Relaxed surfaces of PAsI2Be4 (I-42m)

Miller indices refer to the conventional cell with roughly a = 5.4 Å, c = 11.0 Å. A slab's termination, or an adsorbate's site, needn't be the most stable one. Unless it was free, the lattice is the bulk crystal's, which may come from another functional.

A (001) slab (3 As, 12 Be, 6 I and 3 P atoms), relaxed in r2SCAN+rVV10:
24
Lattice="5.375 0 0 0 5.375 0 0 0 30.8871" pbc="T T F"
I 0 2.688 7.111
Be 4.278 1.524 8.943
Be 1.097 3.851 8.943
P 0 0 9.9
As 2.688 2.688 9.885
Be 1.347 1.278 10.936
Be 4.028 4.097 10.936
I 2.688 0 12.672
I 0 2.688 12.678
Be 4.009 1.388 14.409
Be 1.366 3.987 14.409
As 0 0 15.444
P 2.688 2.688 15.444
Be 1.366 1.388 16.478
Be 4.009 3.987 16.478
I 2.688 0 18.215
I 0 2.688 18.209
Be 4.028 1.278 19.951
Be 1.347 4.097 19.951
P 0 0 20.987
As 2.688 2.688 21.002
Be 1.097 1.524 21.944
Be 4.278 3.851 21.944
I 0 2.688 23.776

A (110) slab (3 As, 12 Be, 6 I and 3 P atoms), relaxed in r2SCAN+rVV10:
24
Lattice="6.7148 0 0 -2.4123 6.2666 0 0 0 25.6821" pbc="T T F"
I 1.062 6.003 6.797
Be 1.803 0.819 8.162
Be 2.568 5.03 8.488
As 2.025 2.894 8.966
P 4.315 6.229 8.976
Be 0.084 2.011 9.345
I 5.27 3.102 10.911
Be -1.649 5.695 10.911
I 0.855 6.139 10.91
Be 2.766 2.372 11.003
Be 0.061 2.123 12.841
P 1.964 3.045 12.841
Be 2.184 5.163 12.841
As 4.139 6.203 12.841
Be 2.766 2.372 14.679
I 5.27 3.102 14.771
Be -1.649 5.695 14.771
I 0.855 6.139 14.772
Be 0.084 2.011 16.337
As 2.025 2.894 16.716
P 4.315 6.229 16.706
Be 2.568 5.03 17.194
Be 1.803 0.819 17.52
I 1.062 6.003 18.885

A (114) slab (5 As, 20 Be, 10 I and 5 P atoms), relaxed in r2SCAN+rVV10 with the first 16 atoms held:
40
Lattice="7.6014 0 0 3.8007 9.4035 0 0 0 26.276" pbc="T T F"
I 1.9 0.28 11.615
I 5.701 0.28 11.615
Be 1.947 2.836 11.897
Be 5.654 2.836 11.897
Be 7.601 5.628 12.424
Be 3.801 5.553 12.479
P 3.801 3.445 12.734
As 7.601 3.445 12.734
I 5.701 6.611 13.852
I 9.502 6.611 13.852
Be 5.654 9.167 14.134
Be 9.549 9.167 14.134
Be 7.601 2.48 14.716
Be 3.801 2.556 14.661
As 3.801 0.373 14.971
P 7.601 0.373 14.971
I 5.598 6.39 7.049
Be 5.727 8.653 7.74
Be 9.526 9.152 7.943
As 3.759 0.242 8.203
P 0.091 0.178 8.315
Be 7.654 2.176 8.83
I 1.998 3.453 9.15
I 5.668 3.332 9.327
Be 5.743 5.876 9.509
Be 9.409 5.805 9.938
Be 7.668 8.537 10.069
Be 3.8 8.668 10.27
As 3.807 6.48 10.471
P 7.538 6.494 10.495
I 1.89 3.434 16.213
I 5.69 3.391 16.174
Be 5.711 5.854 16.217
Be 9.433 5.869 16.526
Be 7.332 8.613 16.732
Be 4.052 8.684 16.694
P 7.509 6.595 17.193
As 3.816 6.614 17.27
Be 5.733 7.128 18.084
I 1.923 0.175 18.475

A (102) slab (6 As, 24 Be, 12 I and 6 P atoms), relaxed in r2SCAN+rVV10:
48
Lattice="5.375 0 0 0 15.4317 0 0 0 24.4546" pbc="T T F"
As 2.718 1.79 7.173
I 2.676 5.772 7.211
P 2.7 9.542 7.229
I 2.667 13.467 7.21
Be 1.821 3.597 7.762
Be 1.849 11.28 7.785
Be 1.468 8.069 7.925
Be 1.407 0.309 7.975
Be 4.005 1.568 8.899
Be 3.96 9.353 8.855
I 5.323 3.838 9.293
As 5.287 7.69 9.348
I 5.322 11.561 9.293
P 5.286 15.396 9.362
Be 3.881 6.021 9.517
Be 3.942 13.766 9.473
Be 1.225 15.266 11.035
Be 1.294 7.511 11.069
P 2.612 5.837 11.221
As 2.615 13.552 11.233
I 2.632 2 11.26
I 2.631 9.72 11.276
Be 1.328 4.173 11.529
Be 1.27 11.843 11.598
Be 3.958 5.688 12.857
Be 4.015 13.358 12.926
I 5.319 0.1 13.194
As 5.303 3.98 13.222
I 5.318 7.811 13.179
P 5.3 11.694 13.234
Be 3.912 2.265 13.419
Be 3.982 10.02 13.386
Be 1.193 11.511 14.937
Be 1.255 3.766 14.982
P 2.598 2.135 15.093
As 2.599 9.842 15.107
I 2.635 5.97 15.162
I 2.635 13.693 15.161
Be 1.318 0.531 15.555
Be 1.272 8.178 15.6
Be 4.094 1.791 16.479
Be 4.156 9.462 16.529
Be 4.537 6.251 16.669
Be 4.509 13.934 16.693
I 5.354 4.064 17.244
P 0.012 7.989 17.225
I 5.364 11.759 17.243
As 0.03 0.31 17.282

A (103) slab (8 As, 32 Be, 16 I and 8 P atoms), relaxed in r2SCAN+rVV10:
64
Lattice="5.375 0 0 0 19.5599 0 0 0 26.597" pbc="T T F"
As 2.796 8.423 7.024
Be 1.313 7.135 7.715
I 0.014 2.652 7.774
I 2.699 12.299 7.815
Be 1.847 10.067 7.953
P 2.721 15.993 8.528
Be 4.242 4.445 8.823
Be 3.934 7.898 8.827
P 5.276 6.276 8.882
Be 1.488 14.428 8.952
I 2.693 0.253 9.281
Be 1.852 17.572 9.42
I 5.347 10.046 9.524
Be 1.173 2.369 9.986
Be 3.898 12.13 10.146
Be 3.981 15.52 10.093
As 2.614 4.055 10.214
As 5.305 13.794 10.276
Be 1.285 5.797 10.438
I 5.335 17.595 10.941
I 2.652 7.852 11.122
Be 3.942 0.24 11.525
P 5.324 1.84 11.661
Be 3.994 3.475 11.833
Be 1.337 9.938 11.774
P 2.633 11.616 11.78
Be 1.309 13.286 11.935
I 2.645 15.404 12.541
I 5.322 5.625 12.603
Be 1.264 1.332 13.245
Be 1.279 17.425 13.223
As 2.637 19.165 13.198
Be 3.951 7.688 13.352
As 5.324 9.415 13.399
Be 3.967 11.155 13.374
I 2.634 3.395 13.993
I 5.333 13.175 14.056
Be 3.997 15.294 14.662
Be 1.306 5.545 14.764
P 5.32 16.964 14.817
Be 4.024 18.641 14.823
P 2.637 7.18 14.936
Be 1.254 8.78 15.072
I 5.339 1.168 15.475
I 2.647 10.985 15.656
Be 3.973 3.223 16.159
As 2.617 14.786 16.321
As 5.302 4.965 16.383
Be 1.293 13.06 16.504
Be 1.21 16.45 16.451
Be 3.86 6.651 16.611
I 2.66 18.534 17.073
Be 4.54 11.008 17.177
I 0.006 8.767 17.316
Be 4.176 14.152 17.645
P 2.589 2.744 17.715
Be 1.247 1.122 17.77
Be 1.555 4.575 17.774
P 0.034 12.587 18.069
Be 4.534 18.513 18.644
I 2.702 6.368 18.823
I 0.011 16.281 18.782
Be 4 1.885 18.882
As 0.108 0.597 19.573

A (305) slab (16 As, 64 Be, 32 I and 16 P atoms), relaxed in r2SCAN+rVV10 with the first 48 atoms held:
128
Lattice="10.75 0 0 -2.6875 21.3626 0 0 0 25.5136" pbc="T T F"
As 0 4.303 10.99
As 5.375 4.303 10.99
I 0 0.461 11.338
I 5.375 0.461 11.338
Be 1.377 19.61 11.318
Be 6.752 19.61 11.318
Be 3.998 2.633 11.41
Be 9.373 2.633 11.41
P 2.688 17.982 11.686
P 8.063 17.982 11.686
Be 1.311 11.968 11.963
Be 6.686 11.968 11.963
I 2.688 14.139 12.035
I 8.063 14.139 12.035
Be 1.377 16.353 12.054
Be 6.752 16.353 12.054
As 2.688 10.297 12.383
As 8.063 10.297 12.383
Be 1.377 4.242 12.711
Be 6.752 4.242 12.711
I 2.688 6.455 12.731
I 8.063 6.455 12.731
Be 1.311 8.627 12.802
Be 6.686 8.627 12.802
P 2.688 2.613 13.079
P 8.063 2.613 13.079
Be 1.377 0.984 13.447
Be 6.752 0.984 13.447
Be -1.377 17.962 13.356
Be 3.998 17.962 13.356
I 0 20.133 13.428
I 5.375 20.133 13.428
As 0 16.291 13.776
As 5.375 16.291 13.776
Be 4.064 10.236 14.104
Be 9.439 10.236 14.104
I 0 12.449 14.124
I 5.375 12.449 14.124
Be -1.377 14.621 14.195
Be 3.998 14.621 14.195
P 0 8.607 14.472
P 5.375 8.607 14.472
Be 3.998 2.593 14.749
Be 9.373 2.593 14.749
I 0 4.765 14.82
I 5.375 4.765 14.82
Be 4.064 6.978 14.84
Be 9.439 6.978 14.84
I 5.49 3.856 6.98
P 8.033 21.097 7.385
P 2.81 21.328 7.405
I 8.168 17.349 7.596
Be 4.67 1.795 7.727
I 2.758 17.552 7.678
As 8.148 13.509 7.979
As 2.778 13.579 7.979
Be 7.099 19.456 8.109
Be 1.53 19.972 8.193
I 8.099 9.849 8.358
I 2.722 9.875 8.363
Be 7.229 15.326 8.431
Be 1.907 15.434 8.411
Be 9.087 0.133 8.458
P 8.099 5.953 8.742
P 2.78 6.022 8.756
Be 1.495 12.124 8.898
Be 6.87 12.067 8.912
Be -1.474 21.188 9.029
Be 6.663 0.017 9.106
I 2.622 2.179 9.083
Be 6.473 4.71 9.129
Be 7.278 7.727 9.125
I 8.154 2.191 9.165
Be 1.88 7.767 9.158
Be 1.535 4.612 9.519
As -0.028 19.648 9.615
As 5.41 19.649 9.551
Be -1.322 13.463 9.712
Be 4.05 13.498 9.726
I 0.021 15.797 9.919
I 5.386 15.835 9.916
Be 3.878 18.054 9.911
Be -1.351 17.971 10.027
P -0.015 11.946 10.308
P 5.35 11.958 10.314
Be 9.267 5.854 10.449
Be 3.938 5.885 10.472
I -0.015 8.148 10.61
I 5.376 8.16 10.612
Be 4.03 10.34 10.627
Be 9.398 10.339 10.621
As -0.012 0.946 15.152
As 5.368 0.949 15.155
Be 1.392 16.27 15.499
Be 6.626 16.169 15.609
I 8.071 18.437 15.555
I 2.709 18.469 15.551
P 2.662 14.633 15.845
Be 1.302 20.744 15.762
Be 6.713 20.715 15.795
Be 1.495 8.309 15.865
P 8.101 14.608 15.909
Be 6.471 8.222 16.241
Be 1.871 5.112 16.321
Be 7.28 5.13 16.346
I 8.165 10.722 16.289
Be 6.688 12.949 16.286
I 2.631 10.749 16.366
Be 1.275 13.134 16.39
Be 1.571 0.806 16.596
Be 6.946 0.759 16.603
As 2.854 6.909 16.686
As 8.201 6.962 16.663
Be 8.994 12.83 17.014
Be 4.629 18.876 17.023
Be -0.803 18.996 17
I 2.741 3.034 17.095
I 8.123 3.013 17.092
Be 4.171 14.358 17.224
Be -1.017 14.857 17.287
P 0.084 20.734 17.423
P 5.45 20.661 17.419
Be 4.666 11.083 17.734
I 5.44 16.745 17.791
I 0.082 16.944 17.846
As 5.527 12.992 18.111
As -0.02 13.188 18.128
I 5.52 9.034 18.44
